Relaxed structures: P63/mmc Tl(0001) on P63/mmc BN(0001)

7 cells of Tl(0001) on 13 of BN(0001), with [1-540] along [7-5-20]; the film is strained by −2.5% and −2.5% in the plane and +3.0% along its normal. The learned potential PET-MAD placed the film on the substrate, for up to three pairs of terminations. DFT then relaxed up to 6 Å on each side of the interface, with the rest of the substrate held and the rest of the film rigid, and the same atoms of each slab alone.

The interface (B78N78Tl35), relaxed in r2SCAN+rVV10:
191
Lattice="-2.5023 8.6682 0 -6.2557 -6.5011 0 0 0 44.8" pbc="T T F"
B -6.239 -5.056 6.616
N -6.239 -3.612 6.615
N -3.737 -3.611 6.615
B -4.988 -2.889 6.616
N -7.49 -1.444 6.615
N -4.988 -1.444 6.615
N -2.486 -1.444 6.615
B -6.239 -0.722 6.616
B -3.737 -0.722 6.616
B -1.234 -0.722 6.616
N -6.239 0.723 6.615
N -3.737 0.723 6.615
N -1.235 0.723 6.615
B -7.49 1.445 6.616
B -4.988 1.445 6.616
B -2.486 1.445 6.616
N -7.49 2.89 6.615
N -4.988 2.89 6.615
N -2.486 2.89 6.615
B -6.239 3.612 6.616
B -3.737 3.612 6.616
B -1.235 3.612 6.616
N -3.737 5.057 6.615
B -4.988 5.779 6.616
B -2.486 5.779 6.616
N -2.486 7.224 6.615
N -6.266 -5.066 9.938
B -6.265 -3.621 9.938
B -3.763 -3.621 9.938
N -5.014 -2.898 9.938
B -7.516 -1.454 9.938
B -5.014 -1.454 9.938
B -2.512 -1.454 9.938
N -6.266 -0.732 9.938
N -3.763 -0.732 9.938
N -1.261 -0.732 9.938
B -6.265 0.713 9.938
B -3.763 0.713 9.938
B -1.261 0.713 9.938
N -7.517 1.436 9.938
N -5.014 1.436 9.938
N -2.512 1.436 9.938
B -7.516 2.88 9.938
B -5.014 2.88 9.938
B -2.512 2.88 9.938
N -6.266 3.603 9.938
N -3.763 3.603 9.938
N -1.261 3.603 9.938
B -3.763 5.047 9.938
N -5.014 5.77 9.938
N -2.512 5.77 9.938
B -2.512 7.214 9.938
B -6.256 -5.056 13.307
N -6.256 -3.612 13.307
N -3.753 -3.612 13.307
B -5.005 -2.889 13.307
N -7.507 -1.445 13.307
N -5.005 -1.445 13.307
N -2.502 -1.445 13.307
B -6.256 -0.722 13.307
B -3.753 -0.722 13.307
B -1.251 -0.722 13.307
N -6.256 0.722 13.307
N -3.753 0.722 13.307
N -1.251 0.722 13.307
B -7.507 1.445 13.307
B -5.005 1.445 13.307
B -2.502 1.445 13.307
N -7.507 2.889 13.307
N -5.005 2.889 13.307
N -2.502 2.889 13.307
B -6.256 3.612 13.307
B -3.753 3.612 13.307
B -1.251 3.612 13.307
N -3.753 5.056 13.307
B -5.005 5.779 13.307
B -2.502 5.779 13.307
N -2.502 7.223 13.307
N -6.256 -5.056 16.543
B -6.256 -3.612 16.543
B -3.753 -3.612 16.543
N -5.005 -2.889 16.543
B -7.507 -1.445 16.543
B -5.005 -1.445 16.543
B -2.502 -1.445 16.543
N -6.256 -0.722 16.543
N -3.753 -0.722 16.543
N -1.251 -0.722 16.543
B -6.256 0.722 16.543
B -3.753 0.722 16.543
B -1.251 0.722 16.543
N -7.507 1.445 16.543
N -5.005 1.445 16.543
N -2.502 1.445 16.543
B -7.507 2.889 16.543
B -5.005 2.889 16.543
B -2.502 2.889 16.543
N -6.256 3.612 16.543
N -3.753 3.612 16.543
N -1.251 3.612 16.543
B -3.753 5.056 16.543
N -5.005 5.779 16.543
N -2.502 5.779 16.543
B -2.502 7.223 16.543
B -6.27 -5.044 19.852
N -6.271 -3.6 19.852
N -3.768 -3.6 19.851
B -5.019 -2.877 19.852
N -7.522 -1.433 19.852
N -5.019 -1.433 19.851
N -2.517 -1.433 19.852
B -6.271 -0.711 19.851
B -3.768 -0.71 19.852
B -1.266 -0.71 19.852
N -6.271 0.734 19.851
N -3.768 0.734 19.852
N -1.266 0.734 19.852
B -7.522 1.456 19.851
B -5.019 1.457 19.852
B -2.517 1.457 19.852
N -7.522 2.901 19.852
N -5.019 2.901 19.851
N -2.517 2.901 19.852
B -6.271 3.624 19.852
B -3.768 3.624 19.851
B -1.266 3.624 19.852
N -3.768 5.068 19.852
B -5.019 5.791 19.852
B -2.517 5.791 19.851
N -2.517 7.236 19.852
N -6.279 -5.04 23.119
B -6.279 -3.596 23.119
B -3.777 -3.596 23.113
N -5.028 -2.873 23.111
B -7.53 -1.429 23.123
B -5.027 -1.429 23.116
B -2.526 -1.429 23.119
N -6.279 -0.707 23.118
N -3.777 -0.707 23.115
N -1.274 -0.706 23.123
B -6.279 0.738 23.119
B -3.777 0.738 23.119
B -1.274 0.739 23.123
N -7.53 1.461 23.12
N -5.028 1.461 23.115
N -2.526 1.461 23.121
B -7.53 2.906 23.117
B -5.029 2.905 23.116
B -2.526 2.905 23.123
N -6.279 3.628 23.111
N -3.777 3.628 23.119
N -1.275 3.628 23.122
B -3.777 5.072 23.121
N -5.028 5.795 23.115
N -2.526 5.795 23.125
B -2.526 7.24 23.125
Tl -6.876 -3.614 26.71
Tl -3.475 -3.301 26.715
Tl -5.444 -0.519 26.715
Tl -2.043 -0.209 26.712
Tl -7.405 2.268 26.71
Tl -4.011 2.58 26.712
Tl -2.582 5.677 26.727
Tl -6.475 -5.3 29.556
Tl -5.048 -2.203 29.56
Tl -7.011 0.585 29.558
Tl -3.616 0.893 29.557
Tl -5.582 3.68 29.556
Tl -2.185 3.987 29.561
Tl -4.155 6.776 29.562
Tl -4.446 -3.807 32.392
Tl -6.412 -1.021 32.392
Tl -3.016 -0.711 32.392
Tl -8.378 1.765 32.392
Tl -4.982 2.075 32.392
Tl -1.586 2.385 32.392
Tl -3.553 5.171 32.392
Tl -6.232 -2.987 35.24
Tl -2.837 -2.677 35.24
Tl -4.803 0.109 35.24
Tl -1.407 0.419 35.24
Tl -6.769 2.895 35.24
Tl -3.373 3.205 35.24
Tl -1.943 6.301 35.24
Tl -4.445 -3.808 38.088
Tl -6.411 -1.022 38.088
Tl -3.015 -0.713 38.088
Tl -8.377 1.764 38.088
Tl -4.981 2.074 38.088
Tl -1.585 2.383 38.088
Tl -3.551 5.17 38.088

The strained slab of P63/mmc Tl(0001) alone (Tl35), relaxed in r2SCAN+rVV10:
35
Lattice="-2.5023 8.6682 0 -6.2557 -6.5011 0 0 0 25.6" pbc="T T F"
Tl -6.858 -3.554 7.176
Tl -3.461 -3.245 7.177
Tl -5.428 -0.458 7.181
Tl -2.032 -0.149 7.186
Tl -7.394 2.328 7.178
Tl -3.996 2.637 7.178
Tl -2.569 5.734 7.184
Tl -6.491 -5.274 10.017
Tl -5.062 -2.178 10.017
Tl -7.029 0.609 10.019
Tl -3.634 0.919 10.019
Tl -5.598 3.705 10.016
Tl -2.2 4.012 10.018
Tl -4.169 6.798 10.021
Tl -6.825 -3.456 12.818
Tl -3.429 -3.147 12.818
Tl -5.395 -0.36 12.818
Tl -1.999 -0.051 12.818
Tl -7.361 2.426 12.818
Tl -3.965 2.735 12.818
Tl -2.535 5.831 12.818
Tl -5.215 -2.326 15.666
Tl -7.181 0.46 15.666
Tl -3.785 0.769 15.666
Tl -0.389 1.079 15.666
Tl -5.751 3.556 15.666
Tl -2.355 3.865 15.666
Tl -4.321 6.651 15.666
Tl -6.823 -3.457 18.514
Tl -3.427 -3.148 18.514
Tl -5.393 -0.362 18.514
Tl -1.997 -0.052 18.514
Tl -7.36 2.425 18.514
Tl -3.964 2.734 18.514
Tl -2.534 5.83 18.514
